Relaxed structures from a DFT study of the I2 stacking fault on (0001) in a random wurtzite Zn0.833Cd0.167O alloy

They can include metastable forms and reference structures, such as a clean host or a free molecule. Learned potentials proposed many of the starting structures, and made any amorphous part.

The alloy (Cd12O72Zn60), relaxed in r2SCAN:
144
Lattice="9.8894 -5.7097 0 0 11.4193 0 0 1.9032 15.9061" pbc="T T T"
Cd 8.202 0.886 0.238
Zn 6.46 3.889 0.23
Cd 0.031 9.575 0.237
Zn 8.203 -4.673 0.272
Zn 4.872 0.953 0.338
Zn 0.037 3.728 0.297
Zn 4.948 6.69 0.288
Zn 3.345 9.517 0.346
Zn 6.598 -1.96 0.379
Zn 1.646 0.964 0.357
Zn 3.3 3.84 0.361
Zn 1.752 6.625 0.356
O 6.434 3.911 2.18
O 8.23 6.875 2.237
O 1.585 0.913 2.336
O 4.775 0.855 2.293
O 0.005 3.782 2.283
O 4.969 6.707 2.273
O 3.303 9.503 2.323
O 6.601 -1.867 2.36
O 8.391 0.851 2.433
O 3.294 3.794 2.356
O 1.728 6.646 2.353
O 0.147 9.442 2.418
Zn 3.224 1.876 2.926
Zn 1.624 4.734 2.869
Zn 4.89 4.839 2.936
Zn 3.352 7.633 2.936
Zn 4.929 -0.982 2.957
Zn 8.281 -1.023 3.008
Zn 0.005 1.924 2.965
Cd 6.554 1.898 2.964
Cd 8.237 4.823 2.967
Zn 0.08 7.575 2.993
Zn 6.575 7.658 2.957
Zn 1.716 10.463 3.01
O 1.518 4.66 4.816
O 4.963 -0.96 4.942
O 3.263 1.701 4.895
O 5.083 4.865 4.903
O 6.652 7.638 4.935
O 3.491 7.695 4.905
O 9.888 -3.856 4.953
O 8.223 -0.965 5.015
O 9.739 2.002 4.972
O 1.664 10.424 4.994
O 6.501 1.939 5.146
O 8.222 4.807 5.151
Zn 9.864 -1.962 5.561
Zn 6.564 -1.914 5.58
Zn 1.617 0.895 5.607
Zn 4.898 0.887 5.626
Zn 8.173 0.96 5.57
Cd 3.33 3.758 5.605
Zn 9.877 3.86 5.625
Cd 1.681 6.68 5.571
Zn 5.045 6.707 5.616
Zn 8.239 6.711 5.648
Zn 3.338 9.537 5.598
Zn 6.592 3.839 5.675
O 8.1 1.036 7.534
O 0.199 3.738 7.523
O 6.426 -2.001 7.552
O 1.663 0.937 7.6
O 4.867 0.895 7.608
O 9.876 4.004 7.603
O 4.989 6.635 7.602
O 8.236 6.739 7.628
O 3.283 9.477 7.581
O 6.561 3.831 7.652
O 1.837 6.554 7.738
O 3.366 3.745 7.789
Zn 4.894 -0.979 8.248
Cd 8.256 -1.016 8.222
Zn 0.036 1.888 8.207
Zn 6.474 1.916 8.178
Zn 8.185 4.831 8.207
Zn 1.693 10.472 8.218
Zn 3.278 1.846 8.297
Zn 1.727 4.692 8.337
Zn 4.959 4.784 8.302
Cd 0.031 7.648 8.295
Zn 3.399 7.62 8.272
Zn 6.58 7.597 8.289
O 9.867 -3.646 10.176
O 4.96 -0.969 10.241
O 6.411 1.798 10.163
O 8.071 4.838 10.186
O 1.777 10.36 10.195
O 3.254 1.863 10.292
O 1.687 4.749 10.324
O 4.91 4.793 10.284
O 3.384 7.634 10.256
O 6.596 7.657 10.281
O 8.29 -0.929 10.408
O 0.14 7.536 10.475
Zn 4.887 2.878 10.81
Zn 8.233 -2.834 10.935
Zn 3.329 -0.037 10.87
Zn 6.591 -0.037 10.867
Zn 1.638 2.854 10.876
Zn 3.292 5.765 10.888
Zn 6.508 5.773 10.92
Zn 4.971 8.596 10.93
Cd 0.025 11.433 10.932
Cd 8.15 2.811 10.99
Zn 0.068 5.65 11.022
Zn 1.767 8.53 10.953
O 3.162 -0.093 12.841
O 6.748 -0.089 12.837
O 1.497 2.751 12.844
O 5.071 2.953 12.771
O 8.23 -2.881 12.923
O 6.554 5.764 12.917
O 3.282 5.925 12.86
O 1.673 8.566 12.937
O 4.953 8.633 12.92
O 0.073 5.66 13.009
O 9.829 5.68 13.147
O 8.231 2.823 13.207
Cd 4.965 0.927 13.548
Cd 3.244 3.861 13.543
Zn 4.927 6.749 13.54
Zn 9.854 -1.951 13.576
Zn 6.617 -1.917 13.556
Zn 1.638 0.926 13.555
Zn 8.298 0.854 13.584
Zn 6.585 3.89 13.575
Zn 1.641 6.709 13.623
Zn 8.176 6.684 13.581
Zn 0.053 9.462 13.592
Zn 3.288 9.501 13.591
O 6.552 -1.89 15.538
O 8.249 0.696 15.545
O 1.87 1.066 15.507
O 4.839 6.735 15.522
O 0.184 9.408 15.542
O 0.019 3.746 15.558
O 6.406 3.906 15.551
O 1.653 6.642 15.616
O 8.069 6.773 15.557
O 3.322 9.547 15.579
O 5 0.956 15.728
O 3.261 3.858 15.727

The alloy (Cd12O72Zn60), relaxed in r2SCAN:
144
Lattice="9.8894 -5.7097 0 0 11.4193 0 1.6482 -0.9516 15.8989" pbc="T T T"
Cd 8.194 0.878 0.241
Zn 6.453 3.894 0.224
Cd 9.912 3.875 0.229
Zn 8.205 -4.666 0.268
Zn 3.349 -1.904 0.343
Zn 4.868 0.948 0.333
Zn 0.039 3.724 0.306
Zn 4.935 6.696 0.293
Zn 6.592 -1.964 0.388
Zn 1.636 0.971 0.364
Zn 3.284 3.846 0.371
Zn 1.751 6.618 0.363
O 8.236 -4.538 2.23
O 6.435 3.915 2.174
O 9.897 -1.927 2.288
O 1.583 0.919 2.342
O 4.777 0.851 2.289
O 4.965 6.713 2.279
O 3.307 9.501 2.321
O 6.598 -1.866 2.369
O 8.387 0.848 2.441
O 10.037 3.734 2.414
O 3.289 3.799 2.366
O 1.729 6.643 2.36
Zn 3.23 1.874 2.922
Zn 1.621 4.735 2.889
Zn 4.894 4.84 2.931
Zn 3.348 7.636 2.946
Zn 6.579 -3.765 2.955
Zn 9.893 -3.783 2.974
Zn 1.719 -0.956 3.002
Zn 4.925 -0.979 2.966
Zn 8.282 -1.025 3.016
Cd 6.55 1.904 2.96
Zn 9.967 1.868 2.987
Cd 8.236 4.828 2.958
O 1.517 4.659 4.836
O 6.666 -3.79 4.932
O 3.288 1.7 4.89
O 5.104 4.86 4.896
O 3.485 7.698 4.918
O 9.892 -3.854 4.959
O 4.956 -0.953 4.953
O 8.227 -0.974 5.026
O 9.739 2.003 4.971
O 1.674 10.43 4.987
O 6.505 1.95 5.142
O 8.23 4.815 5.139
Zn 9.869 -1.97 5.587
Zn 3.334 -1.879 5.616
Zn 6.555 -1.923 5.562
Zn 1.633 0.906 5.589
Zn 8.168 0.961 5.557
Cd 3.348 3.759 5.585
Zn 9.883 3.869 5.605
Cd 1.675 6.682 5.586
Zn 5.051 6.702 5.595
Zn 8.252 -4.713 5.669
Zn 4.916 0.894 5.65
Zn 6.614 3.845 5.69
O 6.383 -2.03 7.529
O 8.078 1.017 7.52
O 10.088 -1.991 7.558
O 4.91 0.904 7.639
O 1.704 0.977 7.571
O 9.892 4.025 7.578
O 4.984 6.62 7.574
O 3.256 9.476 7.609
O 8.262 -4.684 7.654
O 6.613 3.849 7.67
O 3.402 3.757 7.766
O 1.796 6.55 7.763
Zn 9.965 -3.844 8.248
Zn 4.884 -0.984 8.249
Cd 8.22 -1.041 8.166
Zn 1.68 -0.895 8.207
Zn 6.507 1.944 8.227
Zn 3.393 7.592 8.246
Zn 3.313 1.867 8.3
Cd 9.877 1.961 8.262
Zn 1.753 4.671 8.328
Zn 4.99 4.783 8.299
Zn 8.233 4.833 8.269
Zn 6.575 7.575 8.262
O 9.943 -3.803 10.236
O 4.917 -0.974 10.248
O 1.636 -0.794 10.178
O 6.539 1.929 10.231
O 3.441 7.525 10.221
O 6.609 7.588 10.249
O 8.076 -1.082 10.342
O 3.339 1.885 10.288
O 1.792 4.65 10.307
O 5.007 4.78 10.275
O 8.229 4.8 10.273
O 9.719 1.976 10.434
Zn 6.538 0.038 10.83
Zn 9.875 -5.687 10.885
Zn 8.269 -2.96 10.871
Zn 4.996 -2.865 10.867
Zn 3.302 0.002 10.862
Zn 1.699 2.778 10.939
Zn 4.931 2.903 10.874
Zn 8.102 2.929 10.946
Zn 3.373 5.674 10.916
Zn 6.602 5.731 10.932
Cd 9.872 -0.095 11.049
Cd 1.715 8.606 10.996
O 8.419 -2.985 12.836
O 3.145 -0.1 12.828
O 6.699 0.116 12.793
O 4.91 3.07 12.846
O 4.818 8.489 12.84
O 1.704 2.808 12.933
O 8.165 2.924 12.947
O 3.284 5.714 12.906
O 9.872 5.686 12.881
O 6.578 5.778 12.921
O 1.593 8.551 13.207
O 9.878 -0.045 13.263
Cd 6.646 -1.93 13.524
Zn 1.603 0.908 13.542
Zn 9.946 -2.021 13.595
Cd 4.875 1.017 13.559
Zn 8.23 1.042 13.577
Zn 9.807 3.837 13.568
Zn 3.264 3.853 13.593
Zn 6.539 3.9 13.553
Zn 1.693 6.618 13.619
Zn 8.254 6.616 13.559
Zn 4.908 6.651 13.569
Zn 3.303 9.508 13.569
O 3.521 -1.781 15.518
O 1.666 0.897 15.528
O 6.47 3.884 15.531
O 9.707 3.929 15.547
O 8.192 6.671 15.537
O 9.896 -2.171 15.55
O 8.051 1.053 15.555
O 3.29 3.786 15.59
O 1.829 6.552 15.564
O 4.958 6.692 15.561
O 6.651 -1.902 15.71
O 4.903 1.008 15.738

The alloy (Cd12O72Zn60), relaxed in r2SCAN:
144
Lattice="9.8894 -5.7097 0 0 11.4193 0 -1.6482 -0.9516 15.9041" pbc="T T T"
Cd 8.196 0.876 0.246
Zn 6.457 3.887 0.228
Cd 0.025 9.581 0.225
Zn 8.205 -4.665 0.267
Zn 3.347 -1.898 0.344
Zn 4.878 0.953 0.345
Zn 0.035 3.722 0.3
Zn 4.95 6.69 0.285
Zn 6.608 -1.963 0.389
Zn 1.646 0.968 0.356
Zn 3.299 3.837 0.364
Zn 1.748 6.617 0.361
O 8.233 -4.537 2.231
O 6.432 3.911 2.178
O 3.306 -1.913 2.323
O 1.586 0.919 2.333
O 4.778 0.859 2.3
O 0.002 3.783 2.282
O 4.972 6.709 2.27
O 6.604 -1.865 2.369
O 8.385 0.849 2.439
O 3.294 3.796 2.359
O 1.725 6.644 2.363
O 0.145 9.442 2.411
Zn 3.225 1.877 2.93
Zn 1.622 4.729 2.876
Zn 4.89 4.843 2.935
Zn 3.354 7.635 2.929
Zn 6.575 -3.762 2.959
Zn 1.714 -0.953 2.998
Zn 4.929 -0.98 2.963
Zn 8.285 -1.023 3.022
Zn 0.007 1.927 2.967
Cd 6.555 1.904 2.974
Cd 8.236 4.828 2.956
Zn 0.074 7.578 2.99
O 1.512 4.65 4.823
O 6.651 -3.779 4.937
O 3.265 1.706 4.899
O 5.086 4.875 4.901
O 3.494 7.7 4.899
O 1.66 -0.988 4.981
O 4.955 -0.955 4.951
O 8.228 -0.965 5.027
O 0.006 1.858 4.95
O -0.165 7.71 4.976
O 8.222 4.816 5.139
O 6.499 1.952 5.155
Cd 1.681 6.683 5.541
Zn 8.248 -4.701 5.639
Zn 3.321 -1.881 5.594
Zn 6.563 -1.91 5.573
Zn 1.62 0.896 5.611
Zn 4.899 0.895 5.632
Zn 8.16 0.959 5.585
Zn -0.025 3.74 5.589
Cd 3.337 3.765 5.603
Zn 5.041 6.712 5.623
Zn -0.013 9.576 5.607
Zn 6.595 3.855 5.68
O 6.418 -1.996 7.543
O 8.259 -4.659 7.614
O 3.232 -1.953 7.578
O 1.678 0.936 7.602
O 4.873 0.905 7.615
O 8.059 1.02 7.553
O 0.198 3.714 7.555
O 4.979 6.644 7.612
O -0.012 9.713 7.583
O 6.575 3.869 7.658
O 1.825 6.547 7.708
O 3.385 3.763 7.785
Zn 4.861 -0.988 8.194
Cd 8.248 -1.03 8.241
Zn 1.667 -0.938 8.245
Zn 6.46 1.958 8.195
Zn 8.21 4.856 8.197
Cd 0.014 7.638 8.24
Zn 6.592 -3.822 8.259
Zn 0.058 1.867 8.256
Zn 3.285 1.866 8.293
Zn 1.734 4.694 8.324
Zn 4.967 4.796 8.335
Zn 3.372 7.609 8.275
O 6.644 -3.781 10.243
O 4.793 -1.064 10.166
O 1.625 -0.985 10.249
O 6.392 1.984 10.178
O 8.21 4.938 10.175
O 0.051 1.89 10.25
O 3.248 1.897 10.277
O 1.702 4.753 10.301
O 4.936 4.819 10.322
O 3.32 7.608 10.269
O 8.389 -1.051 10.426
O 0.097 7.519 10.417
Zn 4.976 -2.904 10.847
Zn 0.003 -0.002 10.838
Zn 3.262 -0.006 10.82
Zn 1.641 2.874 10.899
Zn 4.826 2.921 10.908
Zn 3.29 5.745 10.937
Zn 6.577 5.766 10.909
Zn 1.696 8.55 10.909
Zn 8.305 -2.945 10.957
Cd 6.537 -0.037 10.977
Cd 8.196 2.913 10.973
Zn 0.095 5.65 11.008
O 5.143 -2.963 12.81
O -0.138 -0.11 12.812
O 3.444 0.078 12.775
O 4.9 2.907 12.911
O 1.634 3.038 12.867
O 6.587 5.693 12.899
O 3.295 5.775 12.931
O 1.549 8.488 12.885
O 8.32 -2.922 12.95
O 0.02 5.688 12.987
O 6.597 -0.035 13.194
O 8.175 2.834 13.19
Cd 1.613 0.972 13.547
Zn 3.27 3.888 13.54
Zn 4.968 6.637 13.548
Zn 8.22 -4.815 13.554
Zn 6.677 -2.004 13.569
Cd 3.375 -1.946 13.562
Zn 8.297 0.902 13.611
Zn 4.952 1.035 13.569
Zn -0.008 3.821 13.625
Zn 6.512 3.844 13.58
Zn 1.634 6.649 13.604
Zn 0.001 9.492 13.554
O 8.263 -4.818 15.538
O 6.604 -2.164 15.529
O 0.222 -1.784 15.51
O 4.762 1.05 15.545
O 3.188 3.879 15.522
O 4.903 6.679 15.53
O 0 3.777 15.617
O 6.411 3.927 15.555
O -1.472 6.55 15.561
O 1.669 6.692 15.593
O 3.362 -1.899 15.739
O 1.617 1 15.729

The alloy (Cd12O72Zn60), relaxed in r2SCAN:
144
Lattice="9.8894 -5.7097 0 0 11.4193 0 1.6482 0.9516 15.8965" pbc="T T T"
Cd 9.912 3.834 0.245
Zn 6.484 3.905 0.238
Zn 8.211 -4.651 0.277
Zn 1.652 0.948 0.331
Cd 8.22 0.881 0.279
Zn 0.044 3.728 0.309
Zn 4.942 6.688 0.279
Zn 3.318 9.51 0.342
Zn 6.615 -1.952 0.381
Zn 4.887 0.947 0.358
Zn 3.314 3.829 0.355
Zn 1.732 6.61 0.355
O 6.445 3.925 2.189
O 8.233 6.885 2.239
O 9.891 -1.921 2.289
O 1.587 0.913 2.318
O 4.781 0.861 2.313
O 4.964 6.712 2.265
O 3.295 9.507 2.32
O 6.607 -1.861 2.368
O 10.035 3.726 2.426
O 3.295 3.797 2.352
O 1.714 6.648 2.356
O 8.393 0.857 2.468
Zn 3.222 1.877 2.924
Zn 1.626 4.731 2.873
Zn 4.89 4.845 2.93
Zn 3.347 7.637 2.924
Zn 9.901 -3.782 2.958
Zn 4.925 -0.982 2.954
Zn 8.283 -1.023 3.03
Cd 6.553 1.914 2.979
Zn 9.969 1.869 3.032
Cd 8.245 4.838 2.975
Zn 6.57 7.659 2.951
Zn 1.715 10.47 3.008
O 1.508 4.65 4.82
O 9.888 -3.854 4.943
O 4.954 -0.951 4.946
O 3.269 1.708 4.894
O 5.083 4.872 4.895
O 6.648 7.633 4.929
O 3.492 7.708 4.893
O 8.222 -0.964 5.036
O 9.735 2.007 5.016
O 1.668 10.434 4.991
O 6.501 1.95 5.164
O 8.226 4.816 5.159
Zn 9.861 -1.973 5.584
Zn 6.553 -1.918 5.563
Zn 1.618 0.908 5.6
Zn 4.898 0.894 5.64
Zn 8.158 0.958 5.595
Cd 3.335 3.764 5.6
Zn 9.887 3.883 5.631
Cd 1.699 6.673 5.551
Zn 5.037 6.71 5.612
Zn 3.333 9.54 5.61
Zn 6.591 3.856 5.679
Zn 8.243 6.724 5.651
O 6.395 -2.024 7.527
O 10.064 -2.004 7.551
O 4.874 0.91 7.631
O 1.672 0.97 7.582
O 8.065 1.019 7.57
O 9.902 4.048 7.612
O 4.956 6.629 7.593
O 8.239 6.76 7.63
O 3.265 9.473 7.598
O 6.562 3.871 7.655
O 1.839 6.539 7.717
O 3.359 3.77 7.779
Cd 8.217 -1.05 8.213
Zn 4.89 -0.982 8.231
Zn 6.467 1.966 8.195
Cd 9.925 1.951 8.186
Zn 8.2 4.853 8.199
Zn 1.715 10.527 8.238
Zn 9.935 -3.849 8.266
Zn 3.274 1.878 8.29
Zn 1.701 4.685 8.323
Zn 4.943 4.793 8.326
Zn 3.378 7.609 8.295
Zn 6.553 7.577 8.263
O 4.984 -0.974 10.214
O 6.422 2.009 10.185
O 8.111 4.863 10.173
O 6.543 7.561 10.239
O 1.853 10.582 10.209
O 9.899 -3.852 10.256
O 3.26 1.939 10.266
O 10.054 1.856 10.347
O 1.606 4.722 10.296
O 4.882 4.79 10.309
O 3.339 7.62 10.283
O 8.217 -1.164 10.393
Zn 4.876 0.927 10.785
Zn 6.551 3.87 10.844
Zn 6.524 -2.004 10.913
Zn 9.912 -1.98 10.947
Zn 1.668 0.993 10.925
Cd 8.18 0.95 10.922
Zn 3.263 3.813 10.894
Cd 9.915 3.927 10.95
Zn 1.745 6.601 10.925
Zn 8.211 6.709 10.872
Zn 3.361 9.509 10.888
Zn 4.933 6.654 10.952
O 4.841 0.86 12.743
O 6.763 3.906 12.825
O 6.551 -2.133 12.881
O 9.869 -1.948 12.929
O 1.632 0.949 12.919
O 3.138 3.883 12.874
O 1.682 6.631 12.919
O 4.914 6.621 12.938
O 8.251 6.663 12.866
O 3.313 9.489 12.88
O 8.409 1.051 13.108
O 9.97 3.86 13.151
Zn 8.243 -2.892 13.545
Zn 3.268 -0.037 13.486
Cd 4.961 2.883 13.526
Zn 6.606 5.761 13.514
Zn 1.707 8.509 13.516
Cd 6.608 -0.079 13.594
Zn 9.972 -0.065 13.554
Zn 1.621 2.836 13.561
Zn 8.292 2.939 13.623
Zn 3.285 5.708 13.61
Zn 9.869 5.783 13.579
Zn 4.888 8.502 13.588
O 8.198 -2.837 15.534
O 9.918 -0.242 15.529
O 3.486 0.092 15.458
O 1.676 2.805 15.547
O 6.505 5.775 15.505
O 1.827 8.441 15.479
O 8.078 2.957 15.601
O 3.31 5.675 15.608
O 9.741 5.845 15.557
O 4.949 8.583 15.578
O 4.925 2.891 15.717
O 6.636 -0.009 15.773

The alloy (Cd12O72Zn60), relaxed in r2SCAN:
144
Lattice="9.8894 -5.7097 0 0 11.4193 0 -1.6482 0.9516 15.9042" pbc="T T T"
Zn 8.205 -4.687 0.247
Zn 6.497 3.861 0.188
Zn 3.328 -1.899 0.328
Zn 4.899 0.948 0.321
Cd 8.207 0.867 0.307
Zn 0.019 3.739 0.299
Zn 4.939 6.668 0.295
Cd 0.038 9.591 0.29
Zn 6.584 -1.974 0.381
Zn 1.644 0.992 0.354
Zn 3.307 3.844 0.373
Zn 1.717 6.634 0.355
O 6.448 3.904 2.144
O 8.232 -4.55 2.214
O 1.586 0.921 2.337
O 4.787 0.858 2.278
O -0.009 3.787 2.285
O 4.967 6.703 2.278
O 3.297 9.51 2.312
O 6.599 -1.867 2.364
O 3.296 3.796 2.367
O 1.712 6.651 2.361
O 8.386 0.853 2.489
O 0.145 9.446 2.462
Zn 6.578 -3.766 2.945
Zn 3.234 1.873 2.921
Zn 1.62 4.731 2.865
Zn 4.903 4.83 2.92
Zn 3.348 7.638 2.921
Zn 4.923 -0.978 2.951
Zn 8.274 -1.031 3.036
Zn 1.724 -0.944 3.02
Zn -0.001 1.925 2.958
Cd 6.542 1.911 2.985
Cd 8.224 4.832 2.977
Zn 0.079 7.579 3.035
O 1.514 4.645 4.814
O 6.656 -3.786 4.923
O 4.957 -0.948 4.938
O 3.281 1.706 4.892
O -0.003 1.854 4.945
O 5.093 4.863 4.887
O 3.496 7.705 4.892
O 8.221 -0.971 5.043
O -0.148 7.715 5.019
O 1.676 10.435 5.005
O 6.502 1.948 5.162
O 8.23 4.816 5.154
Cd 1.702 6.667 5.55
Zn 3.344 -1.883 5.611
Zn 6.545 -1.922 5.566
Zn 1.625 0.915 5.598
Zn 8.163 0.959 5.587
Zn -0.021 3.737 5.58
Cd 3.339 3.764 5.602
Zn 5.045 6.705 5.6
Zn -0.003 9.59 5.631
Zn 8.243 -4.699 5.657
Zn 4.903 0.889 5.651
Zn 6.6 3.852 5.68
O 6.377 -2.019 7.532
O 0.19 3.713 7.546
O 8.233 -4.662 7.635
O 4.886 0.905 7.637
O 1.68 0.978 7.585
O 8.069 1.028 7.558
O 6.578 3.868 7.648
O 4.968 6.631 7.582
O 3.281 9.466 7.597
O 0.002 9.749 7.616
O 1.835 6.525 7.717
O 3.369 3.764 7.786
Cd 8.217 -1.047 8.168
Zn 1.717 -0.903 8.196
Zn 0.04 1.87 8.247
Zn 6.477 1.968 8.201
Zn 8.197 4.854 8.226
Cd 0.037 7.65 8.202
Zn 4.887 -0.975 8.272
Zn 3.296 1.871 8.3
Zn 1.714 4.678 8.349
Zn 4.963 4.793 8.305
Zn 3.378 7.594 8.277
Zn 6.554 7.589 8.275
O 1.854 -0.865 10.16
O -0.01 1.886 10.234
O 6.441 2.028 10.181
O 8.102 4.874 10.207
O 8.2 -1.162 10.336
O 4.958 -0.944 10.266
O 3.299 1.919 10.285
O 1.643 4.695 10.335
O 4.93 4.805 10.276
O 3.326 7.582 10.259
O 6.55 7.603 10.255
O 0.148 7.53 10.365
Zn 1.652 0.982 10.817
Zn 8.213 -4.692 10.889
Zn 6.523 -1.964 10.937
Cd 8.158 0.921 10.944
Zn 4.928 0.958 10.866
Zn -0.003 3.76 10.932
Zn 3.34 3.807 10.872
Zn 6.553 3.865 10.897
Zn 4.944 6.661 10.923
Zn 3.336 9.467 10.865
Cd 0.037 9.622 10.916
Zn 1.737 6.589 10.957
O 1.526 0.892 12.766
O 3.465 3.896 12.849
O 3.267 9.301 12.84
O 8.221 -4.74 12.895
O 6.526 -1.947 12.921
O 5.115 1.025 12.852
O 6.671 3.833 12.906
O -0.169 3.9 12.903
O 4.953 6.647 12.902
O 1.634 6.614 12.959
O 8.226 0.946 13.131
O 0.016 9.527 13.103
Zn 8.183 -2.856 13.549
Cd 3.33 -0.052 13.528
Zn 5.027 2.892 13.507
Zn 3.313 5.742 13.542
Zn 6.589 5.725 13.509
Zn 6.604 -0.077 13.573
Zn -0.04 0.031 13.555
Cd 1.658 2.913 13.562
Zn 8.262 2.852 13.591
Zn -0.01 5.729 13.642
Zn 1.625 8.498 13.607
Zn 4.922 8.507 13.562
O 8.253 -2.896 15.541
O 6.576 -0.246 15.539
O 0.196 0.137 15.514
O 4.801 2.921 15.495
O 3.213 5.759 15.528
O 6.452 5.809 15.497
O 4.892 8.562 15.545
O 0.005 5.688 15.647
O -1.51 8.485 15.552
O 1.664 8.58 15.606
O 3.343 -0.005 15.716
O 1.632 2.907 15.747

The alloy (Cd12O72Zn60), relaxed in r2SCAN:
144
Lattice="9.8894 -5.7097 0 0 11.4193 0 0 -1.9032 15.901" pbc="T T T"
Zn 6.466 3.864 0.235
Zn 8.211 -4.663 0.286
Zn 3.34 -1.918 0.348
Zn 4.867 0.937 0.346
Cd 8.231 0.899 0.276
Zn 1.637 0.959 0.339
Zn 0.023 3.766 0.304
Zn 4.963 6.676 0.28
Cd 0.035 9.558 0.254
Zn 6.617 -1.953 0.362
Zn 3.302 3.835 0.351
Zn 1.75 6.622 0.352
O 8.228 -4.538 2.247
O 6.429 3.901 2.186
O 3.3 -1.918 2.326
O 9.882 -1.914 2.284
O 1.581 0.914 2.326
O 4.771 0.852 2.299
O 3.288 3.796 2.347
O 4.969 6.706 2.266
O 6.606 -1.861 2.351
O 1.72 6.649 2.353
O 0.147 9.438 2.434
O 8.394 0.856 2.462
Zn 3.22 1.877 2.919
Zn 1.622 4.733 2.867
Zn 4.886 4.837 2.929
Zn 3.353 7.631 2.932
Zn 6.57 -3.757 2.953
Zn 4.927 -0.986 2.957
Zn 8.275 -1.023 3.031
Zn 1.718 -0.95 3.012
Zn 0.006 1.932 2.957
Cd 6.544 1.893 2.978
Cd 8.231 4.826 2.96
Zn 0.084 7.579 3.024
O 1.51 4.65 4.813
O 9.884 -3.852 4.944
O 6.648 -3.781 4.93
O 4.956 -0.95 4.946
O 3.272 1.706 4.888
O 5.078 4.868 4.894
O 3.492 7.704 4.903
O 1.669 -0.986 4.999
O 8.22 -0.965 5.035
O 9.738 2.007 5.006
O 8.224 4.817 5.146
O 6.499 1.946 5.159
Zn 9.865 -1.971 5.579
Zn 3.336 -1.878 5.612
Zn 6.55 -1.917 5.573
Zn 1.619 0.914 5.594
Zn 4.896 0.894 5.645
Zn 8.162 0.963 5.583
Cd 3.329 3.759 5.604
Zn 9.879 3.881 5.626
Cd 1.693 6.67 5.555
Zn 5.042 6.705 5.613
Zn 8.239 -4.7 5.651
Zn 6.593 3.854 5.669
O 6.392 -2.016 7.539
O 0.191 3.712 7.543
O 8.228 -4.664 7.633
O 3.273 -1.94 7.604
O 4.879 0.912 7.634
O 1.676 0.982 7.577
O 8.076 1.029 7.552
O 6.567 3.865 7.641
O 9.885 4.038 7.611
O 4.972 6.624 7.595
O 1.833 6.53 7.722
O 3.359 3.753 7.782
Cd 8.23 -1.039 8.182
Zn 1.7 -0.888 8.202
Zn 0.037 1.867 8.245
Zn 6.479 1.963 8.191
Zn 8.188 4.85 8.215
Cd 0.035 7.655 8.215
Zn 6.555 -3.828 8.283
Zn 4.896 -0.968 8.254
Zn 3.283 1.866 8.316
Zn 1.715 4.677 8.346
Zn 4.947 4.776 8.308
Zn 3.382 7.6 8.263
O 9.869 -3.834 10.229
O 4.987 -0.942 10.248
O 1.817 -0.82 10.168
O 6.459 2.003 10.172
O 8.079 4.861 10.196
O 3.352 7.602 10.245
O 6.541 -3.803 10.271
O 3.283 1.904 10.302
O 1.656 4.705 10.326
O 4.888 4.759 10.281
O 8.264 -1.143 10.351
O 0.166 7.548 10.379
Zn 3.329 -1.914 10.792
Zn 8.201 -4.706 10.875
Zn 6.57 -1.932 10.922
Zn 1.63 1.006 10.893
Zn 4.93 0.955 10.851
Zn 0.042 3.735 10.944
Zn 3.301 3.78 10.935
Zn 6.531 3.844 10.882
Zn 1.771 6.601 10.928
Zn 4.944 6.624 10.9
Cd 0.018 9.636 10.938
Cd 8.18 0.937 10.978
O 3.166 -1.973 12.745
O 5.099 1.035 12.829
O 8.206 -4.775 12.87
O 6.727 -1.82 12.902
O 1.457 1.05 12.865
O 0.014 3.793 12.927
O 3.274 3.759 12.933
O 6.611 3.79 12.878
O 4.941 6.449 12.866
O 1.706 6.626 12.926
O 9.867 3.817 13.131
O 8.304 0.972 13.18
Zn 8.282 -2.892 13.512
Cd 3.276 0.048 13.532
Zn 4.959 2.891 13.516
Zn 0.079 5.674 13.53
Zn 6.615 5.663 13.534
Zn 1.634 8.515 13.534
Zn 9.826 -5.678 13.6
Cd 4.951 -2.912 13.561
Zn 6.618 0.029 13.59
Zn 1.628 2.879 13.606
Zn 8.202 2.888 13.627
Zn 3.292 5.637 13.588
O 8.249 -3.071 15.487
O 1.861 -2.759 15.503
O 4.855 2.909 15.507
O 0.192 5.599 15.494
O 6.564 5.723 15.525
O 0.014 -0.017 15.58
O 6.417 0.066 15.568
O 1.655 2.834 15.604
O 8.075 2.968 15.608
O 3.328 5.722 15.582
O 4.995 -2.865 15.741
O 3.264 0.042 15.721
